Relaxed point defects in Ca2PbSnSi2O10 (P-1)

Each is one defect in a periodic cell, named by the atoms that it adds and removes. Nearby atoms may have rearranged, and its site needn't be the most stable one. Unless it was free, the lattice is the bulk crystal's, which may come from another functional.

One O vacancy (Ca10O49Pb5Si10Sn5), relaxed in r2SCAN:
79
Lattice="7.2805 -2.2357 -6.7129 7.9113 -3.1365 6.6922 10.308 -13.907 6.7026" pbc="T T T"
O 6.602 -2.628 -3.886
Pb 8.452 -3.808 -3.394
Pb 12.456 -9.061 -3.109
O 10.271 -5.047 -2.91
Si 11.437 -5.068 -1.757
O 5.967 -3.597 -0.963
O 10.97 -6.344 -0.822
O 14.932 -11.62 -0.67
Sn 15.616 -13.472 -0.02
Sn 11.526 -8.091 0.038
Sn 7.626 -2.694 -0.047
O 16.327 -15.307 0.634
O 12.306 -9.896 0.606
O 8.378 -4.522 0.611
O 13.245 -7.19 0.771
O 17.252 -12.556 0.894
O 7.704 -7.155 0.887
O 3.646 -1.812 0.891
O 16.014 -7.929 1.548
O 6.443 -2.542 1.546
O 14.455 -13.337 1.595
Si 11.788 -11.098 1.629
Si 17.356 -11.089 1.615
O 10.384 -7.948 1.612
Si 7.842 -5.701 1.615
Si 13.413 -5.743 1.583
Ca 4.617 -3.876 1.819
Ca 10.2 -3.764 1.93
Ca 18.258 -14.475 1.958
Ca 8.501 -9.151 2.032
Ca 14.178 -9.166 1.951
O 11.986 -5.398 2.33
O 19.979 -16.133 2.378
O 10.38 -10.722 2.382
O 15.922 -10.736 2.356
O 6.477 -5.261 2.367
O 12.924 -11.069 2.819
O 18.449 -11.004 2.82
O 8.981 -5.687 2.83
Pb 14.748 -12.324 3.346
Pb 10.767 -6.948 3.347
O 16.562 -13.57 3.811
O 7.079 -8.282 3.803
O 12.598 -8.184 3.771
O 19.087 -14.041 4.223
O 13.53 -13.93 4.246
O 15.132 -8.554 4.211
O 5.563 -3.243 4.213
O 9.608 -8.548 4.316
Ca 7.457 -4.72 4.543
Ca 20.962 -15.506 4.648
Ca 16.938 -10.14 4.611
Ca 15.36 -15.511 4.671
Ca 11.36 -10.135 4.706
Si 17.721 -13.612 4.982
Si 12.129 -13.542 5.017
Si 8.159 -8.213 5.022
Si 13.728 -8.177 4.98
O 19.103 -16.748 5.059
O 9.475 -11.356 5.054
O 15.053 -11.331 5.103
O 11.094 -5.935 5.071
O 21.896 -17.557 5.738
O 17.916 -12.135 5.694
O 8.217 -6.713 5.7
O 12.269 -12.112 5.789
O 17.193 -14.77 6
O 13.215 -9.351 5.987
O 9.212 -3.995 5.955
Sn 9.896 -5.826 6.66
Sn 13.902 -11.171 6.762
O 10.549 -7.685 7.284
O 14.6 -13.052 7.375
O 19.575 -15.675 7.575
Si 14.11 -14.274 8.336
O 12.826 -10.963 8.412
O 15.232 -14.276 9.55
Pb 17.066 -15.48 10
O 18.919 -16.685 10.49
